Relaxed structures: Pbam Ca2SnO4(111) on R-3m CuAlO2(01-12)

1 cell of Ca2SnO4(111) on 4 of CuAlO2(01-12), with [10-1] along [20-2-1]; the film is strained by +1.2% and −1.3% in the plane and +0.2% along its normal. The learned potential PET-MAD placed the film on the substrate, for up to three pairs of terminations. DFT then relaxed up to 6 Å on each side of the interface, with the rest of the substrate held and the rest of the film rigid, and the same atoms of each slab alone.

The interface (32 Al, 28 Ca, 32 Cu, 120 O and 14 Sn atoms), relaxed in r2SCAN+rVV10:
226
Lattice="2.8343 5.8806 0 -8.5029 5.8806 0 0 0 50.4" pbc="T T F"
O -1.418 2.818 6.655
O -7.087 8.699 6.655
O -4.253 8.699 6.655
O -1.418 8.699 6.655
Cu -1.417 1.032 7.144
Cu -7.086 6.912 7.144
Cu -4.251 6.912 7.144
Cu -1.417 6.912 7.144
Al -2.835 3.791 7.22
Al -0.001 3.791 7.22
Al -5.669 9.671 7.22
Al -2.835 9.671 7.22
O -7.087 5.087 7.565
O -4.252 5.087 7.565
O -1.418 5.087 7.565
O 1.416 5.087 7.565
O -2.835 3.541 9.053
O -0.001 3.541 9.053
O -5.67 9.421 9.053
O -2.835 9.421 9.053
Cu 0.001 1.752 9.525
Al -4.253 4.711 9.495
Al -1.418 4.711 9.495
Al 1.416 4.711 9.495
Cu -5.668 7.633 9.525
Cu -2.833 7.633 9.525
Cu 0.001 7.633 9.525
Al -4.253 10.591 9.495
O -5.669 5.853 10.003
O -2.835 5.853 10.003
O 0 5.853 10.003
O -5.669 11.734 10.003
O -4.252 4.255 11.351
O -1.417 4.255 11.351
O 1.417 4.255 11.351
O -4.252 10.135 11.351
Cu -1.417 2.466 11.861
Al -5.669 5.406 11.861
Al -2.834 5.406 11.861
Al 0 5.406 11.861
Cu -7.086 8.346 11.861
Cu -4.252 8.346 11.861
Cu -1.417 8.346 11.861
Al -5.669 11.286 11.861
O -7.086 6.558 12.379
O -4.252 6.558 12.379
O -1.417 6.558 12.379
O 1.417 6.558 12.379
O -5.669 4.937 13.7
O -2.834 4.937 13.7
O 0 4.937 13.7
O -5.669 10.818 13.7
Cu -2.834 3.148 14.218
Cu 0 3.148 14.218
Al -7.086 6.089 14.218
Al -4.252 6.089 14.218
Al -1.417 6.089 14.218
Al 1.417 6.089 14.218
Cu -5.669 9.029 14.218
Cu -2.834 9.029 14.218
O 0 1.36 14.736
O -5.669 7.241 14.736
O -2.834 7.241 14.736
O 0 7.241 14.736
O -7.086 5.62 16.058
O -4.252 5.62 16.058
O -1.417 5.62 16.058
O 1.417 5.62 16.058
Al 0 0.891 16.576
Cu -4.252 3.831 16.576
Cu -1.417 3.832 16.576
Cu 1.417 3.832 16.576
Al -5.669 6.772 16.576
Al -2.834 6.772 16.576
Al 0 6.772 16.576
Cu -4.252 9.712 16.576
O -1.417 2.043 17.094
O -7.086 7.924 17.094
O -4.252 7.924 17.094
O -1.417 7.924 17.094
O 0 0.422 18.415
O -5.669 6.303 18.415
O -2.834 6.303 18.415
O 0 6.303 18.415
Al -1.417 1.574 18.934
Cu -5.669 4.515 18.934
Cu -2.834 4.515 18.934
Cu 0 4.515 18.934
Al -7.086 7.455 18.934
Al -4.252 7.455 18.934
Al -1.417 7.455 18.934
Cu -5.669 10.395 18.934
O -2.837 2.729 19.446
O 0.003 2.73 19.447
O -5.671 8.608 19.447
O -2.832 8.605 19.44
O -1.414 1.122 20.792
O -7.084 7.005 20.79
O -4.263 6.98 20.782
O -1.413 6.993 20.774
Cu -7.085 5.217 21.22
Cu -4.302 5.17 21.245
Cu -1.405 5.212 21.218
Al -2.85 2.272 21.305
Al 0.02 2.294 21.305
Cu 1.425 5.207 21.286
Al -5.682 8.15 21.312
Al -2.82 8.148 21.286
O -1.427 3.442 21.726
O -4.242 9.313 21.7
O -4.258 3.401 21.816
O 1.428 3.427 21.815
O -2.888 7.692 23.134
O -0.011 1.901 23.19
O -5.626 7.735 23.245
O 0.045 7.707 23.2
Cu -2.964 5.817 23.264
Cu 0.042 0.087 23.415
Al -1.416 3.144 23.525
Al -4.235 9.041 23.493
Cu 0.019 5.897 23.604
Cu -5.658 5.894 23.686
Al 1.43 3.064 23.818
Al -1.439 8.763 23.84
O -5.599 10.121 23.989
O -2.856 4.113 24.128
O -5.671 4.076 24.204
O -0.065 4.154 24.166
O -1.603 7.978 25.56
O -6.893 8.686 25.638
Ca -2.533 5.564 25.897
Ca -5.969 10.935 26.175
O -6.784 5.8 26.367
O -0.932 1.402 26.624
Ca -5.391 4.112 26.653
O -0.59 5.617 26.786
Sn -5.813 7.453 26.751
Sn -0.037 7.505 26.768
Ca -0.109 3.506 27.09
O -2.722 3.659 27.176
O -4.243 6.248 27.236
O -4.601 9.023 27.418
O 1.629 4.774 28.326
Ca -2.84 7.456 28.634
O -6.75 7.718 28.554
O -0.426 7.422 28.801
Ca -0.32 0.959 28.945
O -4.939 3.739 29.043
Sn -2.904 3.528 29.278
Sn -5.674 9.37 29.286
O -0.888 3.227 29.362
Ca -5.395 5.914 29.542
Ca -0.133 5.364 29.832
O -2.689 5.531 29.873
O -4.453 7.999 30.162
O -4.639 10.99 30.157
O 1.706 3.632 31.087
O 1.523 6.614 31.072
Ca -2.838 9.241 31.286
O -3.153 3.236 31.352
Ca -0.392 2.789 31.668
O -4.933 5.503 31.816
Sn -2.916 5.269 31.97
Sn -5.751 11.149 31.97
O -0.899 5.035 32.124
Ca -5.44 7.749 32.271
O -2.679 7.303 32.587
Ca -0.162 7.178 32.654
O -7.539 6.906 32.853
O -4.52 9.806 32.869
O -1.349 2.522 33.803
O 1.669 5.421 33.817
Ca -5.709 5.149 34.016
O -3.19 5.025 34.083
Ca -0.428 4.578 34.399
O -4.97 7.292 34.547
Sn -0.119 1.177 34.7
Sn -2.953 7.058 34.7
O -0.936 6.824 34.855
Ca -5.477 9.538 35.001
O -2.716 9.092 35.318
Ca -3.033 3.087 35.384
O 0.927 2.814 35.583
O -7.391 5.715 35.599
O -1.202 1.33 36.548
O -1.385 4.311 36.533
Ca -5.746 6.938 36.747
O -3.227 6.814 36.813
Ca -0.465 6.367 37.129
O -5.006 9.081 37.277
Sn -0.156 2.966 37.431
Sn -2.99 8.847 37.431
O -3.807 2.733 37.585
Ca -5.513 11.327 37.731
O -5.587 5 38.048
Ca -3.069 4.875 38.114
O 0.89 4.603 38.314
O -7.428 7.503 38.33
O -1.257 3.115 39.246
O -1.432 6.101 39.224
O -3.242 8.582 39.542
Ca -5.794 8.763 39.496
Ca -0.518 8.156 39.848
Sn -5.854 4.71 40.145
Sn -0.215 4.741 40.143
O -5.02 10.863 40.051
O -3.843 4.484 40.326
Ca 0.111 1.371 40.442
O -5.55 6.757 40.624
Ca -3.052 6.614 40.827
O 0.855 6.431 40.899
O 1.004 3.424 41.076
O -1.332 5.034 41.891
O -1.576 7.88 42.134
O -6.055 4.535 42.323
Ca -5.867 10.581 42.375
Ca -3.319 4.105 42.599
Sn -5.864 6.652 42.648
O -7.836 6.794 42.703
Sn -0.063 6.615 42.751
O -3.927 6.285 43.099
Ca 0.052 3.084 43.297
O -5.578 8.539 43.323
O -2.076 2.423 43.459
Ca -3.365 8.435 43.482
O 0.814 5.165 43.726

The strained slab of Pbam Ca2SnO4(111) alone (28 Ca, 56 O and 14 Sn atoms), relaxed in r2SCAN+rVV10:
98
Lattice="2.8343 5.8806 0 -8.5029 5.8806 0 0 0 32" pbc="T T F"
O -6.737 8.961 6.971
Ca -2.545 5.686 7.224
O -6.698 5.833 7.278
O -0.337 5.592 7.395
Ca -5.984 11.045 7.42
O -1.983 7.837 7.606
O -0.92 1.456 7.998
Sn -5.856 7.521 7.952
Ca -5.439 4.138 8.105
Sn -0.051 7.479 8.054
Ca -0.044 3.546 8.342
O -2.698 3.71 8.378
O -4.344 6.25 8.551
O -4.588 9.086 8.81
O 1.584 4.825 9.625
O -6.775 7.704 9.794
Ca -2.869 7.51 9.867
O -0.365 7.37 10.071
Ca -0.358 0.999 10.256
O -4.911 3.761 10.372
O -0.897 3.268 10.649
Sn -2.899 3.535 10.559
Sn -5.702 9.388 10.561
Ca -5.399 5.967 10.852
Ca -0.119 5.368 11.209
O -2.681 5.545 11.153
O -4.485 8.025 11.474
O -4.66 11.013 11.451
O 1.694 3.646 12.386
O 1.511 6.628 12.371
Ca -2.85 9.255 12.585
O -3.165 3.25 12.652
Ca -0.404 2.803 12.967
O -4.945 5.517 13.116
Sn -2.928 5.283 13.269
Sn -5.763 11.163 13.269
O -0.911 5.049 13.424
Ca -5.452 7.763 13.57
O -2.691 7.317 13.887
Ca -0.174 7.192 13.953
O -7.551 6.92 14.152
O -4.532 9.82 14.168
O -1.36 2.536 15.102
O 1.657 5.435 15.117
Ca -5.721 5.163 15.316
O -3.202 5.039 15.382
Ca -0.44 4.591 15.698
O -4.982 7.306 15.846
Sn -0.131 1.191 16
Sn -2.965 7.072 16
O -0.948 6.838 16.154
Ca -5.489 9.552 16.3
O -2.728 9.105 16.617
Ca -3.045 3.1 16.683
O 0.915 2.828 16.883
O -7.403 5.729 16.899
O -1.214 1.343 17.847
O -1.397 4.325 17.832
Ca -5.758 6.952 18.046
O -3.239 6.828 18.113
Ca -0.477 6.38 18.428
O -5.018 9.095 18.576
Sn -0.168 2.98 18.73
Sn -3.002 8.861 18.73
O -3.819 2.747 18.884
Ca -5.525 11.341 19.031
O -5.599 5.014 19.348
Ca -3.081 4.889 19.414
O 0.879 4.617 19.613
O -7.44 7.517 19.629
O -1.269 3.128 20.545
O -1.443 6.115 20.523
O -3.254 8.596 20.841
Ca -5.806 8.777 20.795
Ca -0.53 8.17 21.147
Sn -5.866 4.724 21.444
Sn -0.227 4.755 21.443
O -5.032 10.877 21.351
O -3.855 4.498 21.625
Ca 0.099 1.384 21.742
O -5.562 6.771 21.924
Ca -3.064 6.627 22.126
O 0.843 6.445 22.198
O 0.992 3.438 22.376
O -1.344 5.048 23.19
O -1.588 7.894 23.433
O -6.067 4.549 23.622
Ca -5.879 10.595 23.674
Ca -3.331 4.119 23.898
Sn -5.876 6.666 23.947
O -7.848 6.808 24.002
Sn -0.075 6.629 24.05
O -3.939 6.299 24.398
Ca 0.04 3.098 24.596
O -5.59 8.553 24.623
O -2.088 2.437 24.758
Ca -3.377 8.449 24.781
O 0.803 5.179 25.026
